Relaxed structures from a DFT study of these cases:
- bulk wurtzite AlN; stress-free
- bulk fcc Rh; stress-free
- a shorted capacitor of wurtzite AlN (0001) between Rh(110) electrodes; 8 cation planes thick, fcc Rh strained to fit the film, abrupt single-domain model

They can include metastable forms, forms that only their symmetry keeps from distorting, and reference structures, such as a clean host or a free molecule. Many lattices were held, and may come from another functional. Learned potentials proposed many of the starting structures, and made any amorphous part.

A periodic stack of film and electrode (40 Al, 40 N and 28 Rh atoms), relaxed in r2SCAN+rVV10 with its third lattice vector free:
108
Lattice="0 5.3705 0 -7.7517 2.6853 0 -3.0815 1.4226 29.5581" pbc="T T T"
Al -4.712 2.67 0.094
N -1.631 2.697 1.884
N -6.273 5.372 1.889
N -3.153 5.373 1.889
N -7.794 8.067 1.884
N -4.713 2.686 1.966
Al -1.607 0.902 2.452
Al -6.267 3.593 2.487
Al -3.159 3.593 2.486
Al -7.82 6.273 2.451
Al -4.713 6.252 2.473
N -1.611 0.9 4.364
N -6.268 3.587 4.386
N -3.159 3.587 4.385
N -7.816 6.271 4.364
N -4.713 6.261 4.378
Al -4.713 2.686 4.941
Al -1.61 2.688 4.944
Al -6.267 5.377 4.948
Al -3.16 5.376 4.949
Al -7.817 8.058 4.945
N -4.713 2.688 6.85
N -1.61 2.688 6.849
N -6.265 5.376 6.852
N -3.161 5.376 6.854
N -7.815 8.058 6.853
Al -1.611 0.9 7.425
Al -6.263 3.585 7.419
Al -3.161 3.583 7.42
Al -7.814 6.268 7.427
Al -4.714 6.269 7.422
N -1.612 0.9 9.33
N -6.262 3.585 9.327
N -3.161 3.583 9.328
N -7.814 6.266 9.333
N -4.714 6.268 9.329
Al -4.712 2.689 9.898
Al -1.613 2.688 9.909
Al -6.262 5.374 9.908
Al -3.162 5.373 9.898
Al -7.813 8.059 9.895
N -4.712 2.688 11.804
N -1.614 2.688 11.821
N -6.26 5.373 11.82
N -3.161 5.373 11.803
N -7.812 8.059 11.795
Al -1.607 0.888 12.378
Al -6.266 3.574 12.378
Al -3.17 3.588 12.384
Al -7.812 6.278 12.382
Al -4.703 6.273 12.382
N -1.601 0.883 14.28
N -6.269 3.569 14.281
N -3.175 3.594 14.294
N -7.81 6.283 14.287
N -4.693 6.278 14.293
Al -1.614 2.677 14.815
Al -6.254 5.364 14.815
Al -4.723 2.697 14.875
Al -3.146 5.383 14.879
Al -7.811 8.069 14.909
N -9.373 5.365 16.68
N -6.242 5.369 16.683
N -4.736 2.715 16.806
N -3.129 5.401 16.813
N -7.811 8.075 16.837
Al -7.811 6.218 17.233
Al -3.106 3.586 17.292
Al -4.76 6.275 17.306
Al -9.371 3.671 17.538
Al -6.243 3.667 17.52
Rh -7.777 7.81 19.21
Rh -3.974 2.447 19.26
Rh -3.837 5.132 19.252
Rh -7.772 5.078 19.382
Rh -9.718 3.785 20.481
Rh -5.836 3.78 20.491
Rh -9.694 6.446 20.527
Rh -5.86 6.437 20.534
Rh -3.896 2.42 21.811
Rh -3.901 5.101 21.808
Rh -7.775 7.798 21.778
Rh -7.779 5.116 21.97
Rh -9.726 3.767 23.181
Rh -5.833 3.766 23.171
Rh -9.722 6.464 23.178
Rh -5.828 6.46 23.195
Rh -3.893 2.433 24.501
Rh -3.915 5.112 24.499
Rh -7.778 7.809 24.483
Rh -7.778 5.12 24.576
Rh -9.707 3.772 25.841
Rh -5.854 3.767 25.839
Rh -9.705 6.465 25.852
Rh -5.846 6.459 25.858
Rh -3.942 2.417 27.095
Rh -3.864 5.106 27.089
Rh -7.779 7.784 27.075
Rh -7.782 5.107 27.254
N -4.656 2.315 29.032
N -9.262 5.006 28.976
N -6.324 5.007 28.98
N -3.176 4.999 29.033
N -7.792 7.696 29.1
Al -3.079 1.423 29.525
Al -4.754 4.11 29.524
Al -9.36 6.777 29.518
Al -6.224 6.778 29.518
